Relaxed structures: I41/amd Sn(100) on P63/mmc TiSe(10-10)

5 cells of Sn(100) on 4 of TiSe(10-10), with [01-1] along [0001]; the film is strained by +3.8% and −4.3% in the plane and +0.4% along its normal. The learned potential PET-MAD placed the film on the substrate, for up to three pairs of terminations. DFT then relaxed up to 6 Å on each side of the interface, with the rest of the substrate held and the rest of the film rigid, and the same atoms of each slab alone.

The interface (Se32Sn40Ti32), relaxed in r2SCAN+rVV10:
104
Lattice="0 6.7532 0 -13.6588 0 0 0 0 35.84" pbc="T T F"
Se -10.245 1.687 6.867
Se -6.831 1.687 6.867
Se -3.416 1.687 6.867
Se -0.001 1.687 6.867
Ti -11.954 0.195 8.148
Ti -8.539 0.195 8.148
Ti -5.125 0.195 8.148
Ti -1.71 0.195 8.148
Ti -11.953 3.178 8.146
Ti -8.538 3.178 8.146
Ti -5.123 3.178 8.146
Ti -1.709 3.178 8.146
Se -10.245 5.065 8.732
Se -6.83 5.065 8.732
Se -3.416 5.065 8.732
Se -0.001 5.065 8.732
Se -11.956 1.69 10.058
Se -8.541 1.69 10.058
Se -5.126 1.69 10.058
Se -1.712 1.69 10.058
Ti -10.247 3.418 10.854
Ti -6.833 3.418 10.854
Ti -3.418 3.418 10.854
Ti -0.003 3.418 10.854
Ti -10.247 6.711 10.851
Ti -6.833 6.711 10.851
Ti -3.418 6.711 10.851
Ti -0.003 6.711 10.851
Se -11.954 5.067 11.86
Se -8.539 5.067 11.86
Se -5.124 5.067 11.86
Se -1.709 5.067 11.86
Se -13.652 1.59 12.903
Se -6.825 1.587 12.9
Se -10.244 1.798 12.907
Se -3.406 1.793 12.894
Ti -1.493 3.392 13.847
Ti -11.759 0 13.851
Ti -8.34 3.389 13.851
Ti -4.906 6.749 13.851
Ti -5.303 3.338 14.042
Ti -1.888 0.045 14.063
Ti -8.713 0.06 14.058
Ti -12.129 3.334 14.078
Se -3.415 4.912 14.842
Se -10.248 4.951 14.837
Se -6.834 5.212 14.824
Se -0.007 5.206 14.881
Se -5.169 1.556 15.922
Se -8.598 1.847 15.941
Se -1.764 1.851 15.911
Se -12.03 1.533 15.958
Ti -13.483 3.458 16.735
Ti -6.648 3.48 16.691
Ti -10.083 6.686 16.703
Ti -3.244 6.666 16.692
Ti -10.576 3.418 16.869
Ti -3.762 3.426 16.92
Ti -7.132 6.732 16.863
Ti -0.403 6.737 16.994
Se -8.601 4.915 17.816
Se -1.779 4.813 17.924
Se -12.013 5.256 17.856
Se -5.202 5.295 17.862
Sn -2.788 1.313 19.134
Sn -6.792 2.116 19.307
Sn -10.546 1.679 19.398
Sn -13.551 1.736 19.526
Sn -8.497 4.198 20.626
Sn -11.082 5.776 20.642
Sn -4.428 2.992 20.85
Sn -0.115 4.399 20.806
Sn -3.68 5.791 20.777
Sn -6.609 6.504 20.976
Sn -10.139 2.168 22.389
Sn -0.378 1.092 22.476
Sn -1.839 5.159 23.186
Sn -7.55 1.164 23.448
Sn -2.951 2.287 23.421
Sn -12.504 3.551 23.512
Sn -5.886 3.714 23.555
Sn -8.66 5.103 23.586
Sn -11.573 6.431 23.563
Sn -4.642 6.524 23.585
Sn -5.81 0.241 26.403
Sn -12.906 0.374 26.404
Sn -8.542 1.591 26.403
Sn -1.979 1.724 26.404
Sn -11.274 2.942 26.403
Sn -4.711 3.075 26.404
Sn -0.347 4.293 26.403
Sn -7.443 4.426 26.404
Sn -3.078 5.643 26.403
Sn -10.174 5.776 26.404
Sn -7.377 1.017 29.2
Sn -0.446 0.966 29.198
Sn -3.178 2.316 29.198
Sn -10.109 2.368 29.2
Sn -12.841 3.718 29.2
Sn -5.91 3.667 29.198
Sn -8.641 5.018 29.198
Sn -1.914 5.069 29.2
Sn -11.373 6.368 29.198
Sn -4.646 6.42 29.2

The strained slab of I41/amd Sn(100) alone (Sn40), relaxed in r2SCAN+rVV10:
40
Lattice="0 6.7532 0 -13.6588 0 0 0 0 21.6" pbc="T T F"
Sn -12.921 0.508 6.513
Sn -6.057 0.491 6.514
Sn -8.789 1.842 6.516
Sn -1.995 1.86 6.513
Sn -11.519 3.191 6.516
Sn -4.727 3.21 6.514
Sn -0.591 4.544 6.515
Sn -7.458 4.559 6.511
Sn -10.19 5.91 6.512
Sn -3.326 5.893 6.515
Sn -0.548 1.143 9.286
Sn -7.487 1.198 9.287
Sn -10.22 2.547 9.289
Sn -3.279 2.492 9.286
Sn -6.015 3.845 9.286
Sn -12.95 3.9 9.285
Sn -8.746 5.195 9.283
Sn -2.024 5.248 9.287
Sn -11.475 6.545 9.285
Sn -4.757 6.599 9.288
Sn -5.935 0.421 12.292
Sn -13.031 0.554 12.294
Sn -8.667 1.772 12.292
Sn -2.104 1.905 12.294
Sn -11.399 3.122 12.292
Sn -4.836 3.256 12.294
Sn -0.472 4.473 12.292
Sn -7.568 4.606 12.294
Sn -3.203 5.824 12.292
Sn -10.299 5.957 12.294
Sn -0.571 1.146 15.087
Sn -7.502 1.198 15.089
Sn -10.234 2.548 15.089
Sn -3.303 2.497 15.087
Sn -6.035 3.847 15.087
Sn -12.966 3.899 15.089
Sn -8.766 5.198 15.087
Sn -2.039 5.249 15.089
Sn -11.498 6.549 15.087
Sn -4.771 6.6 15.089
